Relaxed structures from a DFT study of Sc(CH3NC(CH3)NCH2) adsorbed on Sc/Si-terminated ScSi(010) (axes c < a < b)

They can include metastable forms and reference structures, such as a clean host or a free molecule. Learned potentials proposed many of the starting structures, and made any amorphous part.

A slab (C4H8N2Sc33Si32, net moment 0.5 μB), relaxed in rev-vdW-DF2 with the first 32 atoms held:
79
Lattice="10.8048 0 0 -0.896 10.7675 0 0 0 27.5" pbc="T T F"
Sc 0.619 0.673 6
Sc 6.022 0.673 6
Sc 3.096 3.365 6
Sc 8.499 3.365 6
Sc 0.171 6.057 6
Sc 5.574 6.057 6
Sc 2.648 8.749 6
Sc 8.051 8.749 6
Si 3.321 0.673 6.562
Si 8.723 0.673 6.562
Si 0.395 3.365 6.562
Si 5.798 3.365 6.562
Si 2.873 6.057 6.562
Si 8.275 6.057 6.562
Si -0.053 8.749 6.562
Si 5.35 8.749 6.562
Si 4.559 2.019 8.182
Si 9.961 2.019 8.182
Si 1.634 4.711 8.182
Si 7.036 4.711 8.182
Si 4.111 7.403 8.182
Si 9.514 7.403 8.182
Si 1.186 10.095 8.182
Si 6.588 10.095 8.182
Sc 1.858 2.019 8.744
Sc 7.26 2.019 8.744
Sc 4.335 4.711 8.744
Sc 9.738 4.711 8.744
Sc 1.41 7.403 8.744
Sc 6.812 7.403 8.744
Sc 3.887 10.095 8.744
Sc 9.289 10.095 8.744
Sc 4.559 2.015 10.937
Sc 9.962 2.016 10.944
Sc 1.628 4.715 10.938
Sc 7.029 4.706 10.943
Sc 4.114 7.403 10.948
Sc 9.506 7.407 10.926
Sc 1.19 10.095 10.945
Sc 6.593 10.081 10.928
Si 1.847 2.013 11.496
Si 7.267 2.011 11.496
Si 4.334 4.723 11.483
Si 9.73 4.706 11.495
Si 1.412 7.406 11.498
Si 6.805 7.391 11.497
Si 3.889 10.085 11.502
Si 9.298 10.102 11.496
Si 3.106 3.358 13.049
Si 6.037 0.653 13.14
Si 0.137 6.082 13.083
Si 0.624 0.682 13.175
Si 8.508 3.362 13.153
Si 5.561 6.045 13.18
Si 2.649 8.734 13.171
Si 8.049 8.746 13.154
Sc 3.351 0.694 13.616
Sc 8.726 0.664 13.57
Sc 5.794 3.335 13.62
Sc 8.262 6.057 13.58
Sc 5.352 8.737 13.586
Sc -0.061 8.758 13.573
Sc 0.423 3.42 13.728
Sc 2.842 6.003 13.704
H 1.409 6.107 15.525
Sc 3.267 3.434 15.69
N 1.02 4.079 15.828
C 1.942 5.207 15.905
H 9.905 2.465 16.116
H 0.143 1.106 16.667
C 1.07 3.069 16.741
C -0.125 2.16 16.836
H 2.259 5.409 16.948
N 2.173 2.897 17.477
H 10.243 2.242 17.846
H 1.993 0.859 18.097
C 2.213 1.864 18.499
H 3.218 1.837 18.941
H 1.495 2.07 19.311

A slab (C4H8N2Sc33Si32), relaxed in rev-vdW-DF2 with the first 32 atoms held:
79
Lattice="10.8048 0 0 -0.896 10.7675 0 0 0 27.5" pbc="T T F"
Sc 0.619 0.673 6
Sc 6.022 0.673 6
Sc 3.096 3.365 6
Sc 8.499 3.365 6
Sc 0.171 6.057 6
Sc 5.574 6.057 6
Sc 2.648 8.749 6
Sc 8.051 8.749 6
Si 3.321 0.673 6.562
Si 8.723 0.673 6.562
Si 0.395 3.365 6.562
Si 5.798 3.365 6.562
Si 2.873 6.057 6.562
Si 8.275 6.057 6.562
Si -0.053 8.749 6.562
Si 5.35 8.749 6.562
Si 4.559 2.019 8.182
Si 9.961 2.019 8.182
Si 1.634 4.711 8.182
Si 7.036 4.711 8.182
Si 4.111 7.403 8.182
Si 9.514 7.403 8.182
Si 1.186 10.095 8.182
Si 6.588 10.095 8.182
Sc 1.858 2.019 8.744
Sc 7.26 2.019 8.744
Sc 4.335 4.711 8.744
Sc 9.738 4.711 8.744
Sc 1.41 7.403 8.744
Sc 6.812 7.403 8.744
Sc 3.887 10.095 8.744
Sc 9.289 10.095 8.744
Sc 4.561 2.013 10.941
Sc 9.966 2.026 10.94
Sc 1.632 4.72 10.928
Sc 7.04 4.709 10.934
Sc 4.106 7.396 10.944
Sc 9.515 7.402 10.933
Sc 1.187 10.099 10.943
Sc 6.588 10.09 10.945
Si 1.857 2.024 11.502
Si 7.273 2.024 11.481
Si 4.338 4.713 11.492
Si 9.736 4.71 11.495
Si 1.413 7.411 11.493
Si 6.808 7.401 11.513
Si 3.88 10.08 11.491
Si 9.289 10.098 11.508
Si 6.019 0.677 13.066
Si 3.089 3.383 13.14
Si 5.576 6.042 13.132
Si 8.066 8.734 13.133
Si 2.643 8.757 13.148
Si 0.616 0.675 13.16
Si 8.499 3.368 13.159
Si 0.178 6.061 13.155
Sc 3.341 0.703 13.637
Sc 0.399 3.376 13.571
Sc 5.782 3.353 13.621
Sc 8.28 6.045 13.583
Sc 2.884 6.071 13.591
Sc -0.044 8.745 13.58
Sc 8.687 0.663 13.699
Sc 5.359 8.76 13.76
Sc 6.016 0.786 15.653
N 8.246 0.394 15.874
N 5.763 9.514 15.938
C 5.257 8.205 16.025
H 9.29 2.183 16.169
H 4.191 8.176 16.283
C 6.943 9.953 16.409
H 5.871 7.461 16.543
H 10.178 0.747 16.742
C 9.178 1.208 16.669
H 8.373 8.45 16.889
C 7.727 9.181 17.416
H 8.804 1.405 17.692
H 8.38 9.823 18.018
H 7.058 8.61 18.076

A slab (C4H8N2Sc33Si32, net moment 0.2 μB), relaxed in rev-vdW-DF2 with the first 32 atoms held:
79
Lattice="10.8048 0 0 -0.896 10.7675 0 0 0 27.5" pbc="T T F"
Sc 0.619 0.673 6
Sc 6.022 0.673 6
Sc 3.096 3.365 6
Sc 8.499 3.365 6
Sc 0.171 6.057 6
Sc 5.574 6.057 6
Sc 2.648 8.749 6
Sc 8.051 8.749 6
Si 3.321 0.673 6.562
Si 8.723 0.673 6.562
Si 0.395 3.365 6.562
Si 5.798 3.365 6.562
Si 2.873 6.057 6.562
Si 8.275 6.057 6.562
Si -0.053 8.749 6.562
Si 5.35 8.749 6.562
Si 4.559 2.019 8.182
Si 9.961 2.019 8.182
Si 1.634 4.711 8.182
Si 7.036 4.711 8.182
Si 4.111 7.403 8.182
Si 9.514 7.403 8.182
Si 1.186 10.095 8.182
Si 6.588 10.095 8.182
Sc 1.858 2.019 8.744
Sc 7.26 2.019 8.744
Sc 4.335 4.711 8.744
Sc 9.738 4.711 8.744
Sc 1.41 7.403 8.744
Sc 6.812 7.403 8.744
Sc 3.887 10.095 8.744
Sc 9.289 10.095 8.744
Sc 4.56 1.999 10.949
Sc 9.956 2.046 10.916
Sc 1.636 4.717 10.938
Sc 7.038 4.695 10.942
Sc 4.112 7.384 10.936
Sc 9.521 7.415 10.946
Sc 1.189 10.096 10.936
Sc 6.577 10.088 10.936
Si 1.861 2.026 11.464
Si 7.255 2.007 11.518
Si 4.338 4.689 11.5
Si 9.735 4.73 11.515
Si 1.407 7.404 11.512
Si 6.811 7.378 11.486
Si 3.888 10.078 11.513
Si 9.28 10.115 11.475
Si 0.601 0.739 13.043
Si 2.675 8.707 13.12
Si 8.05 8.758 13.076
Si 6.003 0.653 13.176
Si 3.09 3.322 13.171
Si 8.492 3.364 13.163
Si 5.577 6.028 13.157
Si 0.175 6.09 13.177
Sc 3.234 0.582 13.647
Sc 0.393 3.383 13.566
Sc 5.781 3.351 13.594
Sc 2.888 6.025 13.58
Sc 5.372 8.71 13.643
Sc 8.747 0.648 13.68
Sc 8.278 6.085 13.65
Sc -0.044 8.871 13.749
Sc 8.12 8.779 15.661
C 0.704 9.709 15.786
N 9.02 0.202 15.909
N -0.705 9.821 15.86
H 1.048 8.691 16.039
C 10.362 0.162 16.256
H 1.291 10.462 16.33
H 7.084 0.805 16.42
H 1.002 1.732 16.358
H 8.295 2.09 16.634
C 8.115 1.005 16.744
C 0.261 1.239 17.02
H 10.375 2.004 17.39
H 8.198 0.748 17.816
H 0.829 0.82 17.867

A slab (C4H8N2Sc33Si32), relaxed in rev-vdW-DF2 with the first 32 atoms held:
79
Lattice="10.8048 0 0 -0.896 10.7675 0 0 0 27.5" pbc="T T F"
Sc 0.619 0.673 6
Sc 6.022 0.673 6
Sc 3.096 3.365 6
Sc 8.499 3.365 6
Sc 0.171 6.057 6
Sc 5.574 6.057 6
Sc 2.648 8.749 6
Sc 8.051 8.749 6
Si 3.321 0.673 6.562
Si 8.723 0.673 6.562
Si 0.395 3.365 6.562
Si 5.798 3.365 6.562
Si 2.873 6.057 6.562
Si 8.275 6.057 6.562
Si -0.053 8.749 6.562
Si 5.35 8.749 6.562
Si 4.559 2.019 8.182
Si 9.961 2.019 8.182
Si 1.634 4.711 8.182
Si 7.036 4.711 8.182
Si 4.111 7.403 8.182
Si 9.514 7.403 8.182
Si 1.186 10.095 8.182
Si 6.588 10.095 8.182
Sc 1.858 2.019 8.744
Sc 7.26 2.019 8.744
Sc 4.335 4.711 8.744
Sc 9.738 4.711 8.744
Sc 1.41 7.403 8.744
Sc 6.812 7.403 8.744
Sc 3.887 10.095 8.744
Sc 9.289 10.095 8.744
Sc 4.557 2.029 10.928
Sc 9.965 2.017 10.934
Sc 1.636 4.71 10.933
Sc 7.032 4.704 10.944
Sc 4.113 7.408 10.943
Sc 9.514 7.398 10.945
Sc 1.192 10.102 10.94
Sc 6.591 10.089 10.941
Si 1.857 2.018 11.495
Si 7.264 2.021 11.492
Si 4.339 4.72 11.493
Si 9.734 4.709 11.513
Si 1.41 7.407 11.507
Si 6.806 7.388 11.491
Si 3.887 10.1 11.502
Si 9.302 10.1 11.481
Si 6.014 0.691 13.14
Si 8.501 3.351 13.133
Si 0.188 6.043 13.132
Si 5.57 6.065 13.149
Si 8.049 8.753 13.066
Si 0.62 0.677 13.158
Si 3.103 3.369 13.155
Si 2.646 8.752 13.16
Sc 3.325 0.684 13.57
Sc 8.708 0.661 13.621
Sc 0.401 3.354 13.583
Sc 5.809 3.379 13.59
Sc 2.882 6.054 13.58
Sc 5.371 8.779 13.637
Sc -0.087 8.74 13.699
Sc 8.286 6.069 13.761
Sc 8.047 8.861 15.653
N 8.696 6.824 15.94
N -0.526 8.477 15.873
C 8.195 5.514 16.027
H 0.513 10.27 16.166
H 7.129 5.481 16.285
C 9.875 7.267 16.41
H 8.812 4.771 16.543
H 1.401 8.837 16.748
C 0.401 9.296 16.669
H 0.521 5.785 16.893
C -0.142 6.501 17.419
H 0.023 9.496 17.69
H 0.496 7.15 18.031
H 9.998 5.915 18.07

A slab (C4H8N2Sc33Si32, net moment 1.8 μB), relaxed in rev-vdW-DF2 with the first 32 atoms held:
79
Lattice="10.8048 0 0 -0.896 10.7675 0 0 0 27.5" pbc="T T F"
Sc 0.619 0.673 6
Sc 6.022 0.673 6
Sc 3.096 3.365 6
Sc 8.499 3.365 6
Sc 0.171 6.057 6
Sc 5.574 6.057 6
Sc 2.648 8.749 6
Sc 8.051 8.749 6
Si 3.321 0.673 6.562
Si 8.723 0.673 6.562
Si 0.395 3.365 6.562
Si 5.798 3.365 6.562
Si 2.873 6.057 6.562
Si 8.275 6.057 6.562
Si -0.053 8.749 6.562
Si 5.35 8.749 6.562
Si 4.559 2.019 8.182
Si 9.961 2.019 8.182
Si 1.634 4.711 8.182
Si 7.036 4.711 8.182
Si 4.111 7.403 8.182
Si 9.514 7.403 8.182
Si 1.186 10.095 8.182
Si 6.588 10.095 8.182
Sc 1.858 2.019 8.744
Sc 7.26 2.019 8.744
Sc 4.335 4.711 8.744
Sc 9.738 4.711 8.744
Sc 1.41 7.403 8.744
Sc 6.812 7.403 8.744
Sc 3.887 10.095 8.744
Sc 9.289 10.095 8.744
Sc 4.581 2.015 10.948
Sc 9.965 2.024 10.939
Sc 1.63 4.731 10.946
Sc 7.034 4.691 10.934
Sc 4.09 7.399 10.935
Sc 9.506 7.397 10.929
Sc 1.192 10.099 10.939
Sc 6.584 10.089 10.934
Si 1.88 2.039 11.465
Si 7.28 2.002 11.527
Si 4.332 4.705 11.493
Si 9.732 4.713 11.511
Si 1.391 7.419 11.519
Si 6.8 7.391 11.46
Si 3.89 10.091 11.516
Si 9.287 10.091 11.497
Si 0.653 0.692 13.043
Si 5.571 6.052 13.145
Si 8.019 8.712 13.071
Si 6.06 0.662 13.185
Si 8.506 3.347 13.169
Si 3.105 3.369 13.16
Si 0.159 6.091 13.164
Si 2.622 8.753 13.17
Sc 3.322 0.681 13.612
Sc 0.403 3.382 13.615
Sc 5.797 3.368 13.584
Sc 2.878 6.051 13.577
Sc 8.261 6.051 13.574
Sc 5.341 8.728 13.567
Sc 8.822 0.63 13.74
Sc -0.128 8.818 13.758
H 7.899 9.87 15.511
Sc 0.674 0.885 15.694
N 9.912 9.44 15.851
C 8.792 10.37 15.946
H 0.764 7.532 16.111
H 2.064 8.542 16.828
C 0.103 9.476 16.784
C 0.999 8.273 16.891
H 8.568 10.643 16.996
N 0.276 10.579 17.516
H 0.83 7.786 17.867
H 2.314 10.437 18.147
C 1.299 10.61 18.549
H 2.188 0.829 19.03
H 1.112 9.853 19.331
